Relaxed structures from a DFT study of an O dangling bond (backed by one Si) near the interface of SiO2 on Si(110)

They can include metastable forms and reference structures, such as a clean host or a free molecule. Learned potentials proposed many of the starting structures, and made any amorphous part.

A periodic cell (H5O73Si152, charge -1), relaxed in HSE06:
230
Lattice="10.8886 0 0 0 11.5491 0 -0.1241 0.8352 31.0585" pbc="T T T"
Si 1.521 4.093 0.533
Si 1.527 0.318 0.635
Si 7.96 6.089 0.644
Si 7.933 2.16 0.658
Si 2.864 6.04 0.697
Si 1.446 7.901 0.656
Si 2.737 9.866 0.724
Si 2.917 2.209 0.791
Si 8.06 9.933 0.8
Si 6.623 0.218 0.856
Si 6.684 4.136 0.868
Si 6.679 8.036 0.855
Si 0.029 4.115 2.435
Si 0.018 0.294 2.5
Si 9.51 2.197 2.455
Si 9.522 6.043 2.453
Si 0.001 7.959 2.542
Si 9.542 9.906 2.614
Si 4.069 6.043 2.715
Si 3.997 9.883 2.712
Si 5.345 0.251 2.786
Si 4.063 2.214 2.809
Si 5.408 4.127 2.798
Si 5.385 7.994 2.782
Si 1.296 0.28 4.511
Si 8.188 2.195 4.461
Si 1.287 4.128 4.474
Si 8.195 6.044 4.459
Si 1.297 7.964 4.527
Si 6.824 0.269 4.586
Si 2.636 2.207 4.625
Si 6.843 4.123 4.608
Si 2.654 6.044 4.567
Si 6.833 7.969 4.602
Si 2.637 9.895 4.59
Si 8.187 9.898 4.554
Si 9.503 2.195 6.423
Si 10.852 4.125 6.424
Si 9.5 6.05 6.427
Si 5.426 0.274 6.481
Si 10.858 0.273 6.456
Si 4.06 2.202 6.494
Si 5.435 4.122 6.492
Si 4.06 6.042 6.463
Si 5.428 7.968 6.491
Si 10.858 7.967 6.468
Si 4.058 9.896 6.474
Si 9.509 9.895 6.488
Si 1.34 4.122 8.35
Si 1.347 0.271 8.374
Si 6.775 0.272 8.402
Si 2.704 2.199 8.405
Si 8.137 2.197 8.351
Si 6.779 4.122 8.41
Si 2.708 6.045 8.385
Si 8.134 6.05 8.354
Si 1.348 7.969 8.384
Si 6.772 7.971 8.419
Si 2.71 9.894 8.404
Si 8.134 9.895 8.396
Si 4.057 2.196 10.325
Si 9.506 2.193 10.268
Si -0.027 4.125 10.271
Si 5.419 4.122 10.327
Si 4.061 6.047 10.312
Si 9.503 6.052 10.27
Si -0.014 7.97 10.309
Si 5.422 7.972 10.349
Si 4.059 9.893 10.338
Si 9.51 9.891 10.303
Si -0.021 11.817 10.294
Si 5.417 11.819 10.321
Si 2.678 2.194 12.227
Si 8.142 2.191 12.189
Si 1.331 4.13 12.198
Si 6.789 4.123 12.234
Si 2.699 6.05 12.224
Si 8.148 6.052 12.195
Si 1.336 7.973 12.249
Si 8.161 9.891 12.229
Si 1.331 11.81 12.227
Si 6.791 11.806 12.226
Si 6.787 7.98 12.274
Si 2.7 9.895 12.265
Si 4.071 2.177 14.114
Si 9.524 2.188 14.084
Si -0.025 4.12 14.117
Si 5.411 4.109 14.143
Si 4.084 6.066 14.127
Si 9.502 6.058 14.11
Si 5.419 11.815 14.136
Si -0.016 7.972 14.184
Si 5.42 7.991 14.209
Si 4.037 9.898 14.216
Si 9.5 9.884 14.163
Si -0.022 11.81 14.154
Si 1.466 4.1 15.941
Si 8.211 2.194 16.01
Si 6.79 4.089 16.04
Si 2.717 6.063 16.022
Si 8.069 6.051 15.967
Si 8.078 9.897 16.043
Si 6.787 11.848 16.041
Si 2.776 2.158 16.055
Si 1.326 11.844 16.091
Si 1.297 7.962 16.154
Si 6.699 7.984 16.199
Si 2.669 9.894 16.167
Si 0.174 4.186 17.837
Si 9.502 5.933 17.78
Si 9.638 2.323 17.907
Si 9.419 9.954 17.946
Si 4.133 2.175 17.994
Si 5.466 4.103 17.999
Si 4.032 5.971 17.963
Si 10.676 7.952 18.003
Si -0.046 11.814 18.026
Si 5.467 11.789 17.987
Si 5.267 7.936 18.176
Si 3.985 9.981 18.158
O 8.594 2.76 19.102
O 8.58 5.506 19.081
H 3.225 2.185 19.177
O 0.993 4.326 19.268
O 3.093 5.899 19.302
O 8.536 10.089 19.33
O 6.445 11.698 19.3
O 6.381 4.12 19.372
O 0.863 11.606 19.372
O 3.133 10.324 19.528
O 6.04 7.669 19.611
Si 7.967 4.136 19.694
Si 1.898 5.303 20.202
Si 7.437 10.84 20.246
Si 0.286 7.914 20.297
Si 1.766 10.673 20.355
O 1.081 9.257 20.691
O 1.036 6.547 20.755
H 9.854 7.942 20.941
Si 6.078 8.192 21.147
O 6.656 9.701 21.07
O 8.337 4.131 21.233
O 8.098 11.882 21.279
O 2.477 4.476 21.439
O 1.92 11.47 21.721
O 4.607 8.264 21.81
O 6.964 7.205 22.086
O 4.926 3.942 22.316
O 3.067 2.069 22.359
Si 3.334 3.645 22.508
O 6.613 2.006 22.734
Si 8.726 4.604 22.713
Si 7.708 0.827 22.775
O 9.164 6.166 22.783
Si 2.071 0.938 22.98
Si 6.071 3.396 23.335
O 9.952 3.725 23.252
Si 8.085 7.277 23.282
O 0.703 1.704 23.413
Si 4.407 8.391 23.428
O 8.387 8.864 23.433
O 9.023 1.294 23.547
O 7.341 4.376 23.535
O 7.021 11.167 23.549
O 3.194 9.313 23.822
Si 10.212 2.287 23.965
O 2.938 4.038 24.034
O 4.126 6.887 23.998
O 5.819 8.937 24.038
Si 7.225 9.72 24.196
O 2.698 11.762 24.255
O 5.346 3.25 24.783
O 7.816 6.835 24.835
O 0.729 9.972 24.793
Si 2.235 10.249 24.817
Si 3.911 3.796 25.313
Si 3.608 6.695 25.521
O 10.113 2.539 25.573
O 2.007 6.897 25.631
O 7.584 9.951 25.751
O 10.265 7.104 25.936
O 9.001 4.861 26.131
O 4.04 5.225 26.056
Si 8.791 6.465 26.077
O 3.289 2.693 26.299
O 2.95 10.085 26.322
H 6.531 12.222 26.277
O 4.352 7.816 26.398
Si 9.464 3.442 26.742
Si 0.804 7.074 26.679
Si 6.754 10.873 26.799
Si 4.061 9.253 27.089
O 5.385 10.143 27.145
O 8.105 7.026 27.431
O 8.158 2.783 27.457
O 1.403 1.33 27.603
Si 2.673 2.309 27.721
O 0.889 5.823 27.705
O 1.023 8.328 27.661
O 10.498 3.627 27.977
O 7.538 10.962 28.212
O 9.912 12.059 28.398
O 2.196 3.664 28.477
O 9.709 9.454 28.53
O 3.762 1.526 28.635
Si 0.817 4.503 28.584
O 3.809 8.828 28.654
Si 7.487 3.35 28.811
O 7.416 4.945 28.768
Si 7.416 6.544 28.795
Si 0.39 9.197 28.831
Si 0.59 12.13 28.766
O 5.962 2.852 28.914
O 5.901 7.101 28.904
Si 8.965 10.841 28.887
O 1.148 10.624 28.953
Si 4.744 7.963 29.639
Si 4.813 2.076 29.717
O 8.327 2.91 30.141
O 8.29 6.995 30.103
O 0.726 1.334 30.202
O 0.581 4.856 30.155
O 0.511 8.514 30.3
O 3.782 6.958 30.48
O 8.836 10.903 30.499
O 5.509 0.905 30.588
O 4.011 3.048 30.735
O 5.499 8.972 30.656
H 3.567 10.706 30.653
H 5.593 5.019 30.805

A periodic cell (H11O146Si304, net moment 1 μB), relaxed in HSE06:
461
Lattice="10.8886 11.5491 0 -10.8886 11.5491 0 -0.1241 0.8352 31.0585" pbc="T T T"
Si 1.528 4.094 0.544
Si -9.372 11.863 0.646
Si 1.513 11.862 0.642
Si 1.528 15.639 0.551
Si 2.871 6.044 0.697
Si -2.93 6.084 0.652
Si 1.444 7.896 0.683
Si -8.155 9.866 0.739
Si 2.731 9.864 0.734
Si -2.955 13.712 0.655
Si 7.932 13.712 0.658
Si -2.921 17.633 0.659
Si 2.867 17.593 0.698
Si 1.445 19.448 0.696
Si -2.829 9.931 0.818
Si 8.066 9.931 0.826
Si 2.915 13.747 0.793
Si -7.974 13.751 0.792
Si -4.205 8.035 0.87
Si 6.694 8.034 0.883
Si -4.263 11.768 0.857
Si 6.628 11.765 0.86
Si -4.207 15.685 0.873
Si 6.677 15.684 0.872
Si 0.031 4.118 2.442
Si 0.033 15.665 2.447
Si 0.017 0.298 2.512
Si -1.379 2.201 2.456
Si -1.368 6.041 2.459
Si 0.014 11.845 2.51
Si -1.379 13.749 2.455
Si -1.363 17.589 2.466
Si -0.004 7.957 2.557
Si -1.345 9.906 2.624
Si -0.003 19.508 2.567
Si -1.342 21.458 2.633
Si 4.075 6.039 2.714
Si -6.888 9.882 2.721
Si 3.998 9.881 2.717
Si 4.074 17.588 2.713
Si -5.504 7.992 2.79
Si 5.385 7.992 2.795
Si -5.542 11.8 2.786
Si 5.347 11.797 2.787
Si -6.827 13.759 2.809
Si 4.062 13.756 2.809
Si -5.481 15.671 2.802
Si 5.406 15.67 2.803
Si 1.289 4.127 4.479
Si -2.696 6.042 4.465
Si 1.299 7.963 4.537
Si -9.59 11.83 4.519
Si 1.297 11.829 4.517
Si -2.7 13.745 4.463
Si 8.188 13.745 4.463
Si 1.291 15.675 4.483
Si -2.696 17.591 4.468
Si 1.302 19.512 4.543
Si 2.655 6.043 4.566
Si -4.055 7.969 4.608
Si 6.834 7.969 4.612
Si -8.251 9.896 4.598
Si -2.703 9.898 4.561
Si 2.637 9.895 4.595
Si 8.186 9.899 4.565
Si -4.064 11.819 4.588
Si 6.824 11.819 4.59
Si -8.252 13.757 4.628
Si 2.637 13.754 4.628
Si -4.046 15.671 4.612
Si 6.843 15.671 4.612
Si 2.656 17.592 4.567
Si -1.385 2.195 6.425
Si -0.037 4.126 6.428
Si -1.388 6.049 6.431
Si -1.385 13.744 6.425
Si -0.037 15.674 6.43
Si -1.387 17.598 6.434
Si -0.031 0.274 6.461
Si 4.061 6.043 6.464
Si -5.461 7.969 6.496
Si -0.032 7.967 6.474
Si 5.427 7.969 6.498
Si -6.828 9.897 6.479
Si -1.379 9.896 6.493
Si 4.059 9.897 6.478
Si -5.461 11.825 6.484
Si -0.032 11.822 6.46
Si 5.426 11.825 6.485
Si -6.827 13.752 6.497
Si 4.061 13.751 6.497
Si -5.454 15.672 6.495
Si 5.434 15.671 6.495
Si 4.062 17.591 6.464
Si -0.031 19.516 6.478
Si -1.378 21.445 6.496
Si 1.34 4.124 8.352
Si 2.707 6.045 8.386
Si -2.756 6.05 8.358
Si -4.116 7.972 8.422
Si 1.349 7.97 8.387
Si 6.773 7.972 8.423
Si -8.179 9.896 8.407
Si -2.756 9.895 8.399
Si 2.709 9.896 8.406
Si 8.133 9.895 8.401
Si -9.54 11.822 8.378
Si -4.112 11.822 8.404
Si 1.348 11.822 8.377
Si 6.776 11.822 8.405
Si -8.185 13.749 8.407
Si -2.752 13.746 8.353
Si 2.703 13.749 8.407
Si 8.136 13.746 8.353
Si -4.109 15.672 8.412
Si 1.341 15.673 8.354
Si 6.779 15.672 8.412
Si -2.756 17.599 8.359
Si 2.707 17.594 8.386
Si 1.35 19.52 8.389
Si -1.382 2.196 10.27
Si -0.027 4.127 10.271
Si 4.061 6.049 10.312
Si -1.384 6.054 10.272
Si -5.468 7.973 10.348
Si -0.015 7.972 10.311
Si 5.42 7.974 10.35
Si -6.829 9.896 10.339
Si -1.378 9.894 10.306
Si 4.059 9.895 10.339
Si -10.91 11.819 10.296
Si -5.472 11.821 10.322
Si -0.022 11.819 10.296
Si 5.417 11.82 10.323
Si -6.831 13.747 10.326
Si -1.382 13.745 10.27
Si 4.057 13.747 10.326
Si -5.471 15.672 10.327
Si -0.027 15.676 10.273
Si 5.418 15.672 10.327
Si -1.384 17.603 10.273
Si 4.062 17.598 10.311
Si -0.015 19.522 10.312
Si -1.378 21.443 10.306
Si 1.331 4.131 12.197
Si -2.742 6.054 12.196
Si 2.697 6.052 12.223
Si 1.337 7.975 12.249
Si -2.729 9.894 12.229
Si 8.159 9.895 12.229
Si -9.557 11.812 12.228
Si -4.098 11.81 12.227
Si 1.331 11.812 12.228
Si 6.79 11.809 12.227
Si -8.211 13.745 12.226
Si -2.747 13.743 12.19
Si 2.677 13.745 12.227
Si 8.142 13.743 12.19
Si -4.099 15.675 12.231
Si 1.331 15.68 12.199
Si 6.79 15.675 12.232
Si -2.742 17.603 12.196
Si 2.698 17.601 12.223
Si 1.337 19.524 12.249
Si -4.1 7.983 12.27
Si 6.788 7.983 12.271
Si -8.189 9.898 12.265
Si 2.699 9.897 12.265
Si -1.365 2.191 14.085
Si -0.027 4.124 14.115
Si -1.387 6.06 14.11
Si 4.083 6.069 14.125
Si -5.469 11.82 14.138
Si 5.419 11.82 14.138
Si -6.817 13.731 14.112
Si -1.365 13.74 14.086
Si 4.07 13.73 14.113
Si -5.479 15.662 14.138
Si -0.027 15.672 14.117
Si 5.409 15.661 14.139
Si -1.387 17.609 14.11
Si 4.084 17.617 14.124
Si -5.471 7.993 14.201
Si -0.019 7.974 14.182
Si 5.418 7.993 14.202
Si -6.849 9.901 14.213
Si -1.389 9.888 14.164
Si 4.039 9.901 14.213
Si -0.023 11.813 14.154
Si -0.019 19.523 14.181
Si -1.388 21.437 14.162
Si -0.023 23.363 14.153
Si 1.463 4.106 15.939
Si 1.463 15.654 15.942
Si -2.818 6.053 15.97
Si 2.716 6.068 16.021
Si -2.814 9.902 16.043
Si 8.075 9.902 16.04
Si -4.103 11.852 16.044
Si 6.787 11.852 16.042
Si -2.679 13.748 16.013
Si 8.21 13.748 16.011
Si -4.1 15.641 16.035
Si 6.788 15.641 16.035
Si -2.817 17.601 15.97
Si 2.716 17.615 16.019
Si 1.297 7.965 16.148
Si -9.559 11.848 16.087
Si 1.327 11.847 16.089
Si -8.115 13.714 16.05
Si 2.772 13.713 16.052
Si 1.3 19.515 16.145
Si -4.187 7.985 16.186
Si 6.703 7.985 16.186
Si -8.22 9.897 16.161
Si 2.667 9.896 16.161
Si 0.174 4.194 17.836
Si -1.389 5.936 17.786
Si 0.176 15.743 17.84
Si -1.387 17.486 17.785
Si -1.251 2.331 17.906
Si -1.476 9.966 17.946
Si -1.251 13.88 17.908
Si -1.47 21.518 17.939
Si 4.033 5.975 17.957
Si -0.218 7.962 17.993
Si -5.431 11.792 17.986
Si -0.049 11.822 18.019
Si 5.46 11.793 17.984
Si -6.763 13.728 17.989
Si 4.128 13.728 17.989
Si -5.427 15.653 17.987
Si 5.464 15.653 17.988
Si 4.034 17.523 17.954
Si -0.216 19.512 17.988
Si -0.045 23.374 18.016
Si -6.905 9.976 18.148
Si 3.987 9.977 18.146
Si -5.615 7.936 18.153
Si 5.276 7.936 18.155
O -2.297 5.507 19.1
O -2.286 14.31 19.119
O 8.602 14.308 19.117
O -2.299 17.058 19.098
H -7.665 13.739 19.177
H 3.226 13.737 19.178
O 0.994 4.336 19.272
O 3.105 5.909 19.31
O -2.352 10.105 19.34
O 8.545 10.11 19.335
O -4.465 11.7 19.315
O 6.425 11.699 19.314
O 0.994 15.887 19.279
O 3.105 17.458 19.307
O -10.032 11.618 19.377
O 0.857 11.615 19.379
O -4.512 15.672 19.364
O 6.378 15.671 19.366
O -7.766 10.301 19.529
O 3.128 10.304 19.528
O -4.822 7.667 19.588
O 6.073 7.673 19.591
Si -2.927 4.135 19.689
Si -2.929 15.686 19.686
Si 1.898 5.32 20.194
Si -3.463 10.845 20.244
Si 7.437 10.852 20.239
Si 1.9 16.875 20.195
Si 0.28 7.919 20.276
Si -9.131 10.671 20.336
Si 1.759 10.664 20.331
Si 0.28 19.474 20.27
O 1.063 9.266 20.718
O 1.053 20.823 20.722
O 1.042 6.565 20.757
O 1.045 18.122 20.756
H -1.037 7.941 20.934
H -1.038 19.487 20.928
Si -4.789 8.181 21.115
Si 6.118 8.189 21.116
O -4.233 9.697 21.079
O 6.679 9.702 21.083
O -2.594 4.126 21.243
O -2.598 15.683 21.241
O -2.818 11.885 21.297
O 8.081 11.895 21.289
O 2.471 4.5 21.448
O 2.476 16.063 21.455
O -8.962 11.464 21.722
O 1.927 11.455 21.722
O -6.268 8.223 21.787
O 4.646 8.237 21.802
O -3.919 7.204 22.087
O -3.896 18.763 22.087
O -5.966 15.515 22.34
O 4.926 15.502 22.343
O -7.824 13.643 22.361
O 3.047 13.65 22.35
Si -7.559 15.227 22.511
Si 3.332 15.233 22.513
Si -2.175 4.6 22.707
Si -2.179 16.148 22.705
O -1.719 6.158 22.786
Si -3.214 12.373 22.786
Si 7.694 12.376 22.783
O 6.593 13.548 22.785
O -4.296 13.563 22.775
O -1.705 17.701 22.79
Si -8.834 12.521 22.934
Si 2.035 12.532 22.913
O -0.946 3.715 23.238
O -0.956 15.256 23.236
Si -2.796 7.272 23.275
Si -2.779 18.816 23.278
O 0.685 1.685 23.42
Si -6.454 8.338 23.392
Si 4.478 8.344 23.407
O -2.499 8.866 23.431
O 0.658 13.22 23.402
Si -4.827 14.963 23.362
Si 6.067 14.953 23.366
O -2.447 20.405 23.446
O -3.545 4.375 23.562
O 7.02 11.148 23.553
O -3.906 11.158 23.557
O -1.892 12.814 23.575
O 9.016 12.822 23.564
O -3.549 15.936 23.561
O -7.695 9.282 23.757
O 3.271 9.329 23.785
Si -0.696 2.291 23.966
O 2.921 4.047 24.043
O 4.107 6.882 24.005
O -5.084 8.919 24.038
Si -0.716 13.833 23.965
O 2.925 15.588 24.048
O 4.097 18.418 24
O 5.861 8.898 24.052
Si -3.676 9.709 24.188
Si 7.259 9.707 24.195
O -8.227 11.771 24.237
O 2.622 11.795 24.24
H 0.375 20.74 24.628
O 0.784 21.605 24.634
O 0.82 10.036 24.686
O -3.059 6.845 24.835
Si -8.508 10.261 24.755
Si 2.449 10.284 24.785
O -5.559 14.823 24.809
O 5.332 14.814 24.812
O -3.04 18.392 24.841
Si -7.005 15.344 25.329
Si 3.89 15.341 25.334
Si 3.595 6.697 25.534
Si 3.603 18.244 25.535
O -0.779 2.537 25.572
O 1.999 6.968 25.636
O -0.781 14.082 25.571
O -3.301 9.933 25.741
O 7.639 9.941 25.745
O 2.002 18.5 25.653
O -0.594 18.697 25.942
O -0.612 7.116 25.95
O -1.864 4.867 26.128
O 3.99 5.228 26.079
Si -2.096 6.466 26.084
O -1.821 16.427 26.139
O 4 16.775 26.081
Si -2.075 18.021 26.09
O -8.006 10.02 26.281
O 2.918 10.04 26.31
H -4.222 12.261 26.278
H 6.68 12.255 26.275
O -7.633 14.229 26.297
O 3.26 14.227 26.302
O -6.521 7.835 26.371
O 4.365 7.828 26.38
Si -1.427 3.442 26.748
Si 0.803 7.043 26.72
Si 0.812 18.58 26.74
Si -4.113 10.891 26.777
Si 6.806 10.888 26.779
Si -1.421 14.986 26.752
O 5.36 10.236 26.972
O -5.569 10.264 26.984
Si -6.808 9.268 27.067
Si 4.111 9.258 27.083
O -2.782 7.027 27.432
O -2.745 14.349 27.441
O 8.15 14.337 27.45
O -2.757 18.581 27.439
O -9.495 12.847 27.606
O 1.393 12.845 27.605
O 0.926 5.783 27.7
O 1.011 8.321 27.672
Si -8.225 13.83 27.733
Si 2.665 13.826 27.737
O 0.893 17.31 27.703
O 1.019 19.851 27.698
O -0.391 3.616 27.98
O -0.39 15.134 27.992
O -3.384 10.88 28.217
O 7.516 10.883 28.226
O -1.002 12.022 28.379
O 9.894 12.022 28.387
O 2.191 3.629 28.496
O -1.191 9.424 28.534
O 2.192 15.175 28.5
O -1.183 20.974 28.535
Si 0.818 4.474 28.607
O -7.027 8.884 28.627
O 3.883 8.89 28.641
O -7.122 13.049 28.623
O 3.767 13.041 28.626
Si 0.811 16.003 28.619
O -3.503 4.947 28.738
O -3.492 16.502 28.738
Si -3.482 6.544 28.796
Si -10.318 12.112 28.78
Si 0.562 12.112 28.777
Si -3.421 14.907 28.804
Si 7.468 14.902 28.807
Si -3.465 18.098 28.802
O -4.994 7.12 28.883
Si 0.372 9.176 28.864
O 1.13 10.606 28.944
Si -1.947 10.807 28.898
Si 8.952 10.807 28.908
O -4.943 14.4 28.892
O 5.948 14.387 28.893
O -4.976 18.678 28.885
Si 0.379 20.725 28.876
O 1.138 22.153 28.945
Si -6.136 7.984 29.641
Si 4.769 7.982 29.654
Si -6.077 13.614 29.714
Si 4.813 13.606 29.717
O -2.608 6.984 30.102
O -2.576 14.469 30.126
O 8.314 14.47 30.131
O -2.595 18.535 30.109
O 0.58 4.854 30.161
O -10.186 12.865 30.207
O 0.696 12.867 30.204
O 0.575 16.392 30.169
O 0.506 8.496 30.32
O 0.5 20.052 30.336
O 3.75 18.547 30.446
O 3.765 6.995 30.451
O -2.064 10.89 30.5
O 8.835 10.885 30.509
O -5.363 12.45 30.575
O 5.525 12.442 30.579
O -5.378 8.98 30.658
O 5.523 8.98 30.67
H -7.336 10.703 30.657
H 3.552 10.705 30.653
O -6.888 14.582 30.722
O 4.001 14.576 30.722
H -5.292 16.574 30.802
H 5.589 16.569 30.804
